Relaxed structures: In12Se15S

A second S atom was put on Se sites at different distances from the first, in S-doped In3Se4. All runs used one cell of 28 atoms, in which the atoms and the lattice relaxed.

In12Se15S (R3m), relaxed in r2SCAN+D3(BJ):
{"group": "R3m", "cell": {"a": 7.961, "c": 38.285}, "sites": [["In", "3a", 0, 0, 0.4263], ["In", "3a", 0, 0, 0.5731], ["In", "3a", 0, 0, 0], ["In", "9b", 0.1668, 0.3337, 0.9071], ["In", "9b", 0.1672, 0.3345, 0.3336], ["In", "9b", 0.1686, 0.3372, 0.7602], ["S", "3a", 0, 0, 0.1235], ["Se", "3a", 0, 0, 0.2908], ["Se", "3a", 0, 0, 0.7097], ["Se", "3a", 0, 0, 0.873], ["Se", "9b", 0.0002, 0.5001, 0.2906], ["Se", "9b", 0.0002, 0.5001, 0.7097], ["Se", "9b", 0.0003, 0.5002, 0.1274], ["Se", "9b", 0.0011, 0.5005, 0.8727]]}

In12Se15S (R3m), relaxed in rVV10:
{"group": "R3m", "cell": {"a": 8.157, "c": 38.303}, "sites": [["In", "3a", 0, 0, 0.4283], ["In", "3a", 0, 0, 0.5708], ["In", "3a", 0, 0, 0.9999], ["In", "9b", 0.1669, 0.3337, 0.905], ["In", "9b", 0.1674, 0.3348, 0.3336], ["In", "9b", 0.169, 0.338, 0.7624], ["S", "3a", 0, 0, 0.1264], ["Se", "3a", 0, 0, 0.2899], ["Se", "3a", 0, 0, 0.7107], ["Se", "3a", 0, 0, 0.8701], ["Se", "9b", 0.0003, 0.5001, 0.7108], ["Se", "9b", 0.0005, 0.5003, 0.1303], ["Se", "9b", 0.0005, 0.5003, 0.2895], ["Se", "9b", 0.0014, 0.5007, 0.8697]]}

In6Se7S (C2/m), close pair, relaxed in r2SCAN+D3(BJ):
{"group": "C2/m", "cell": {"a": 13.754, "b": 7.942, "c": 13.527, "beta": 109.69}, "sites": [["In", "4g", 0, 0.2516, 0], ["In", "4i", 0.1757, 0, 0.2788], ["In", "4i", 0.1786, 0.5, 0.2825], ["In", "4i", 0.2493, 0.5, 0.9993], ["In", "8j", 0.0744, 0.2469, 0.7192], ["S", "4i", 0.1266, 0, 0.6284], ["Se", "4i", 0.0403, 0.5, 0.8707], ["Se", "4i", 0.0408, 0, 0.8714], ["Se", "4i", 0.1233, 0.5, 0.6175], ["Se", "8j", 0.127, 0.2488, 0.3835], ["Se", "8j", 0.2094, 0.2503, 0.1292]]}

In6Se7S (C2/m), close pair, relaxed in rVV10:
{"group": "C2/m", "cell": {"a": 14.088, "b": 8.135, "c": 13.573, "beta": 110.14}, "sites": [["In", "4h", 0, 0.2479, 0.5], ["In", "4i", 0.1777, 0.5, 0.7848], ["In", "4i", 0.1813, 0, 0.7895], ["In", "4i", 0.249, 0, 0.4989], ["In", "8j", 0.0723, 0.2539, 0.2125], ["S", "4i", 0.1235, 0.5, 0.1195], ["Se", "4i", 0.0391, 0, 0.3676], ["Se", "4i", 0.0398, 0.5, 0.3684], ["Se", "4i", 0.1204, 0, 0.109], ["Se", "8j", 0.13, 0.2516, 0.8923], ["Se", "8j", 0.2106, 0.2495, 0.6325]]}

In6Se7S (R-3m), middle pair, relaxed in r2SCAN+D3(BJ):
{"group": "R-3m", "cell": {"a": 7.941, "c": 38.185}, "sites": [["In", "3a", 0, 0, 0], ["In", "6c", 0, 0, 0.427], ["In", "9e", 0, 0.5, 0], ["In", "18h", 0.0035, 0.5018, 0.573], ["S", "6c", 0, 0, 0.1237], ["Se", "6c", 0, 0, 0.2905], ["Se", "18h", 0.0002, 0.5001, 0.2902], ["Se", "18h", 0.0008, 0.5004, 0.8721]]}

In6Se7S (R-3m), middle pair, relaxed in rVV10:
{"group": "R-3m", "cell": {"a": 8.135, "c": 38.208}, "sites": [["In", "3a", 0, 0, 0], ["In", "6c", 0, 0, 0.4291], ["In", "9e", 0, 0.5, 0], ["In", "18h", 0.0043, 0.5022, 0.5708], ["S", "6c", 0, 0, 0.1266], ["Se", "6c", 0, 0, 0.2896], ["Se", "18h", 0.0003, 0.5001, 0.2891], ["Se", "18h", 0.0009, 0.5005, 0.8692]]}

In6Se7S (R3m), far pair, relaxed in r2SCAN+D3(BJ):
{"group": "R3m", "cell": {"a": 7.943, "c": 38.199}, "sites": [["In", "3a", 0, 0, 0.427], ["In", "3a", 0, 0, 0.5735], ["In", "3a", 0, 0, 0.9997], ["In", "9b", 0, 0.5, 0.4255], ["In", "9b", 0.0012, 0.5006, 0.5735], ["In", "9b", 0.1693, 0.3387, 0.334], ["S", "3a", 0, 0, 0.708], ["S", "3a", 0, 0, 0.8775], ["Se", "3a", 0, 0, 0.1269], ["Se", "3a", 0, 0, 0.2907], ["Se", "9b", 0.0001, 0.5001, 0.7095], ["Se", "9b", 0.0013, 0.5006, 0.2906], ["Se", "9b", 0.1668, 0.3335, 0.2057], ["Se", "9b", 0.1684, 0.3367, 0.4601]]}

In6Se7S (R3m), far pair, relaxed in rVV10:
{"group": "R3m", "cell": {"a": 8.136, "c": 38.219}, "sites": [["In", "3a", 0, 0, 0.4293], ["In", "3a", 0, 0, 0.5714], ["In", "3a", 0, 0, 0.9997], ["In", "9b", 0.0003, 0.5001, 0.4275], ["In", "9b", 0.0017, 0.5009, 0.5714], ["In", "9b", 0.1694, 0.3388, 0.334], ["S", "3a", 0, 0, 0.7089], ["S", "3a", 0, 0, 0.8746], ["Se", "3a", 0, 0, 0.1297], ["Se", "3a", 0, 0, 0.2896], ["Se", "9b", 0.0012, 0.5006, 0.2896], ["Se", "9b", 0.1667, 0.3335, 0.0439], ["Se", "9b", 0.1668, 0.3337, 0.2028], ["Se", "9b", 0.1686, 0.3373, 0.4631]]}
